Relaxed structures: P63/mmc Ti3AlC2(0001) on Pnma LaYO3(110)

8 cells of Ti3AlC2(0001) on 1 of LaYO3(110), with [11-20] along [001]; the film is strained by −1.8% and −4.3% in the plane and +1.8% along its normal. The learned potential PET-MAD placed the film on the substrate, for up to three pairs of terminations. DFT then relaxed up to 6 Å on each side of the interface, with the rest of the substrate held and the rest of the film rigid, and the same atoms of each slab alone.

The strained slab of P63/mmc Ti3AlC2(0001) alone (16 Al, 32 C and 48 Ti atoms), relaxed in r2SCAN+rVV10:
96
Lattice="5.8676 0 0 0 10.437 0 0 0 30.24" pbc="T T F"
Ti 1.764 0.866 6.886
Ti 4.698 0.866 6.886
Ti 0.297 3.475 6.886
Ti 3.231 3.475 6.886
Ti 1.764 6.085 6.886
Ti 4.698 6.085 6.886
Ti 0.297 8.694 6.886
Ti 3.231 8.694 6.886
C 1.764 2.596 7.961
C 4.698 2.596 7.961
C 0.297 5.205 7.961
C 3.231 5.205 7.961
C 1.764 7.814 7.961
C 4.698 7.814 7.961
C 0.297 10.424 7.961
C 3.231 10.424 7.961
Ti 0.297 1.725 9.288
Ti 3.231 1.726 9.288
Ti 1.764 4.335 9.288
Ti 4.698 4.335 9.288
Ti 0.297 6.944 9.288
Ti 3.231 6.944 9.288
Ti 1.764 9.553 9.288
Ti 4.698 9.553 9.288
C 1.764 0.854 10.588
C 4.698 0.854 10.588
C 0.297 3.463 10.588
C 3.231 3.463 10.588
C 1.764 6.073 10.588
C 4.698 6.073 10.588
C 0.297 8.682 10.588
C 3.231 8.682 10.588
Ti 1.764 2.583 11.691
Ti 4.698 2.583 11.691
Ti 0.297 5.193 11.691
Ti 3.231 5.193 11.691
Ti 1.764 7.802 11.691
Ti 4.698 7.802 11.691
Ti 0.297 10.411 11.691
Ti 3.231 10.411 11.691
Al 0.295 1.706 13.992
Al 3.229 1.706 13.992
Al 1.762 4.316 13.992
Al 4.696 4.316 13.992
Al 0.295 6.925 13.992
Al 3.229 6.925 13.992
Al 1.762 9.534 13.992
Al 4.696 9.534 13.992
Ti 1.762 2.583 16.293
Ti 4.696 2.583 16.293
Ti 0.295 5.192 16.293
Ti 3.229 5.192 16.293
Ti 1.762 7.801 16.293
Ti 4.696 7.801 16.293
Ti 0.295 10.41 16.293
Ti 3.229 10.41 16.293
C 1.761 0.85 17.411
C 4.695 0.85 17.411
C 0.294 3.459 17.411
C 3.228 3.459 17.411
C 1.761 6.068 17.411
C 4.695 6.068 17.411
C 0.294 8.677 17.411
C 3.228 8.677 17.411
Ti 0.291 1.722 18.716
Ti 3.225 1.722 18.716
Ti 1.758 4.331 18.716
Ti 4.692 4.331 18.716
Ti 0.291 6.941 18.716
Ti 3.225 6.941 18.716
Ti 1.758 9.55 18.716
Ti 4.692 9.55 18.716
C 1.759 2.595 20.016
C 4.693 2.595 20.016
C 0.292 5.205 20.016
C 3.226 5.205 20.016
C 1.759 7.814 20.016
C 4.693 7.814 20.016
C 0.292 10.423 20.016
C 3.226 10.423 20.016
Ti 1.759 0.861 21.137
Ti 4.693 0.861 21.137
Ti 0.292 3.47 21.137
Ti 3.226 3.47 21.137
Ti 1.759 6.079 21.137
Ti 4.693 6.079 21.137
Ti 0.292 8.688 21.137
Ti 3.226 8.688 21.137
Al 0.298 1.752 23.403
Al 3.232 1.752 23.403
Al 1.765 4.361 23.403
Al 4.699 4.361 23.403
Al 0.298 6.97 23.403
Al 3.232 6.97 23.403
Al 1.765 9.579 23.403
Al 4.699 9.579 23.403

The interface (16 Al, 32 C, 16 La, 48 O, 48 Ti and 16 Y atoms), relaxed in r2SCAN+rVV10:
176
Lattice="5.8676 0 0 0 10.437 0 0 0 51.2" pbc="T T F"
La 0.001 0.406 6.583
O 0.98 8.805 6.905
O 3.73 0.076 6.989
O 5.114 2.582 7.268
Y 3.115 2.029 7.96
Y 0.057 7.206 7.998
O 1.216 0.8 8.51
La 2.731 9.196 8.741
O 2.197 3.803 8.849
O 4.95 5.612 9.16
O 1.75 7.033 9.222
La 0.004 3.44 9.314
O 5.052 8.65 9.33
O 4.035 1.315 9.747
Y 2.986 5.399 10.212
Y 5.862 0.146 10.377
O 1.8 9.455 10.933
O 0.74 2.078 11.285
La 0.102 7.219 11.339
O 4.045 3.841 11.506
O 1.202 5.166 11.642
La 3.013 1.761 11.828
O 3.699 6.891 11.85
O 4.741 10.002 12.166
Y 0 3.62 12.783
Y 2.934 8.839 12.783
O 1.126 7.676 13.4
O 2.17 0.339 13.722
La 2.841 5.522 13.773
O 4.741 2.061 13.954
O 1.808 3.412 14.083
O 5.104 5.134 14.314
La 5.774 10.388 14.264
O 4.06 8.234 14.636
Y 2.934 1.853 15.253
Y 0 7.071 15.253
O 1.808 5.908 15.87
La 0.093 3.754 16.242
O 0.764 9.008 16.192
O 4.06 0.294 16.424
O 1.126 1.644 16.552
La 3.027 8.621 16.734
O 3.697 3.366 16.784
O 4.741 6.466 17.106
Y 0 0.085 17.723
Y 2.934 5.303 17.723
O 1.126 4.141 18.34
La 2.841 1.986 18.712
O 2.17 7.24 18.662
O 4.741 8.963 18.893
O 1.808 10.313 19.022
La 5.774 6.853 19.203
O 5.104 1.599 19.254
O 4.06 4.698 19.576
Y 0 3.536 20.193
Y 2.934 8.754 20.193
O 1.745 2.323 20.818
La 0.097 0.192 21.249
O 0.8 5.453 21.164
O 4.174 7.213 21.302
O 1.168 8.589 21.55
O 3.675 10.307 21.644
La 3.085 5.188 21.711
O 4.739 2.963 22.031
Y 2.974 1.778 22.506
Y 0.062 6.957 22.762
O 1.267 0.649 23.474
La 2.866 8.946 23.634
O 4.694 5.36 23.708
O 2.081 6.701 23.711
O 2.28 3.574 23.974
O 5.075 8.589 23.973
La 5.724 3.265 24.179
O 4.269 1.09 24.257
Y 3.075 5.4 25.168
Y 5.854 10.202 25.175
La 2.734 1.861 25.772
O 2.055 9.641 25.872
O 4.368 3.787 26.08
O 0.465 1.676 26.249
Al 2.082 9.273 27.674
Al 4.708 4.061 27.84
Al 0.432 1.505 28.05
Al 0.51 6.702 28.016
Al 1.749 4.228 28.102
Al 3.433 6.766 28.08
Al 4.961 9.254 28.136
Al 3.547 1.137 28.399
Ti 1.939 0.525 30.332
Ti 0.465 3.173 30.315
Ti 3.413 3.166 30.274
Ti 4.9 5.772 30.304
Ti 0.515 8.381 30.34
Ti 3.43 8.407 30.328
Ti 4.929 0.537 30.433
Ti 1.967 5.793 30.367
C 1.952 2.286 31.409
C 0.49 4.897 31.44
C 3.432 4.894 31.431
C 4.899 7.504 31.431
C 4.884 2.298 31.451
C 1.97 7.514 31.459
C 0.512 10.091 31.49
C 3.426 10.117 31.478
Ti 3.421 1.422 32.748
Ti 1.961 4.022 32.736
Ti 4.891 4.026 32.741
Ti 0.494 6.631 32.748
Ti 3.435 6.631 32.746
Ti 0.499 1.425 32.759
Ti 1.969 9.237 32.759
Ti 4.897 9.235 32.763
C 1.962 0.543 34.051
C 4.896 0.543 34.051
C 0.496 3.152 34.051
C 3.429 3.152 34.051
C 1.962 5.762 34.051
C 4.896 5.762 34.051
C 0.496 8.371 34.051
C 3.429 8.371 34.051
Ti 1.964 2.278 35.167
Ti 4.897 2.278 35.167
Ti 0.497 4.887 35.167
Ti 3.43 4.887 35.167
Ti 1.964 7.497 35.167
Ti 4.897 7.497 35.167
Ti 0.497 10.106 35.167
Ti 3.43 10.106 35.167
Al 0.498 1.402 37.469
Al 3.432 1.402 37.469
Al 1.965 4.011 37.469
Al 4.899 4.011 37.469
Al 0.498 6.62 37.469
Al 3.432 6.62 37.469
Al 1.965 9.23 37.469
Al 4.899 9.23 37.469
Ti 1.967 2.278 39.77
Ti 4.901 2.278 39.77
Ti 0.5 4.887 39.77
Ti 3.434 4.887 39.77
Ti 1.967 7.497 39.77
Ti 4.901 7.497 39.77
Ti 0.5 10.106 39.77
Ti 3.434 10.106 39.77
C 1.967 0.545 40.883
C 4.901 0.545 40.883
C 0.5 3.154 40.883
C 3.434 3.154 40.883
C 1.967 5.763 40.883
C 4.901 5.763 40.883
C 0.5 8.373 40.883
C 3.434 8.373 40.883
Ti 0.5 1.418 42.184
Ti 3.434 1.418 42.184
Ti 1.967 4.028 42.184
Ti 4.901 4.028 42.184
Ti 0.5 6.637 42.184
Ti 3.434 6.637 42.184
Ti 1.967 9.246 42.184
Ti 4.901 9.246 42.184
C 1.967 2.29 43.516
C 4.9 2.29 43.516
C 0.5 4.9 43.516
C 3.433 4.9 43.516
C 1.967 7.509 43.516
C 4.9 7.509 43.516
C 0.5 10.118 43.516
C 3.433 10.118 43.516
Ti 1.966 0.559 44.623
Ti 4.9 0.559 44.623
Ti 0.499 3.168 44.623
Ti 3.433 3.168 44.623
Ti 1.966 5.777 44.623
Ti 4.9 5.777 44.623
Ti 0.499 8.386 44.623
Ti 3.433 8.386 44.623

The strained slab of P63/mmc Ti3AlC2(0001) alone (16 Al, 32 C and 48 Ti atoms), relaxed in r2SCAN+rVV10:
96
Lattice="5.8676 0 0 0 10.437 0 0 0 30.24" pbc="T T F"
Al 0.49 1.424 6.848
Al 3.424 1.425 6.847
Al 1.957 4.034 6.847
Al 4.892 4.034 6.847
Al 0.491 6.644 6.847
Al 3.425 6.643 6.847
Al 1.958 9.252 6.847
Al 4.891 9.252 6.847
Ti 1.957 0.544 9.119
Ti 4.891 0.544 9.119
Ti 0.491 3.153 9.119
Ti 3.424 3.153 9.119
Ti 1.957 5.763 9.119
Ti 4.891 5.763 9.119
Ti 0.491 8.372 9.119
Ti 3.424 8.372 9.119
C 1.957 2.276 10.233
C 4.891 2.276 10.233
C 0.491 4.885 10.233
C 3.424 4.885 10.233
C 1.957 7.494 10.233
C 4.891 7.494 10.233
C 0.491 10.103 10.233
C 3.424 10.103 10.233
Ti 0.49 1.404 11.529
Ti 3.424 1.404 11.529
Ti 1.957 4.013 11.529
Ti 4.891 4.013 11.529
Ti 0.491 6.622 11.529
Ti 3.424 6.622 11.529
Ti 1.957 9.232 11.529
Ti 4.891 9.232 11.529
C 1.957 0.532 12.831
C 4.891 0.532 12.831
C 0.49 3.142 12.831
C 3.424 3.142 12.831
C 1.957 5.751 12.831
C 4.891 5.751 12.831
C 0.49 8.36 12.831
C 3.424 8.36 12.831
Ti 1.958 2.268 13.947
Ti 4.892 2.268 13.947
Ti 0.491 4.877 13.947
Ti 3.425 4.877 13.947
Ti 1.958 7.486 13.947
Ti 4.892 7.486 13.947
Ti 0.491 10.095 13.947
Ti 3.425 10.095 13.947
Al 0.493 1.391 16.25
Al 3.427 1.391 16.25
Al 1.96 4 16.25
Al 4.894 4 16.25
Al 0.493 6.61 16.25
Al 3.427 6.61 16.25
Al 1.96 9.219 16.25
Al 4.894 9.219 16.25
Ti 1.962 2.267 18.551
Ti 4.895 2.267 18.551
Ti 0.495 4.876 18.551
Ti 3.429 4.876 18.551
Ti 1.962 7.486 18.551
Ti 4.895 7.486 18.551
Ti 0.495 10.095 18.551
Ti 3.429 10.095 18.551
C 1.962 0.534 19.664
C 4.896 0.534 19.664
C 0.495 3.143 19.664
C 3.429 3.143 19.664
C 1.962 5.753 19.664
C 4.896 5.753 19.664
C 0.495 8.362 19.664
C 3.429 8.362 19.664
Ti 0.495 1.408 20.964
Ti 3.429 1.408 20.964
Ti 1.962 4.017 20.964
Ti 4.896 4.017 20.964
Ti 0.495 6.626 20.964
Ti 3.429 6.626 20.964
Ti 1.962 9.235 20.964
Ti 4.896 9.235 20.964
C 1.961 2.28 22.297
C 4.895 2.28 22.297
C 0.494 4.889 22.297
C 3.428 4.889 22.297
C 1.961 7.498 22.297
C 4.895 7.498 22.297
C 0.494 10.107 22.297
C 3.428 10.107 22.297
Ti 1.961 0.548 23.404
Ti 4.895 0.548 23.404
Ti 0.494 3.157 23.404
Ti 3.428 3.157 23.404
Ti 1.961 5.767 23.404
Ti 4.895 5.767 23.404
Ti 0.494 8.376 23.404
Ti 3.428 8.376 23.404
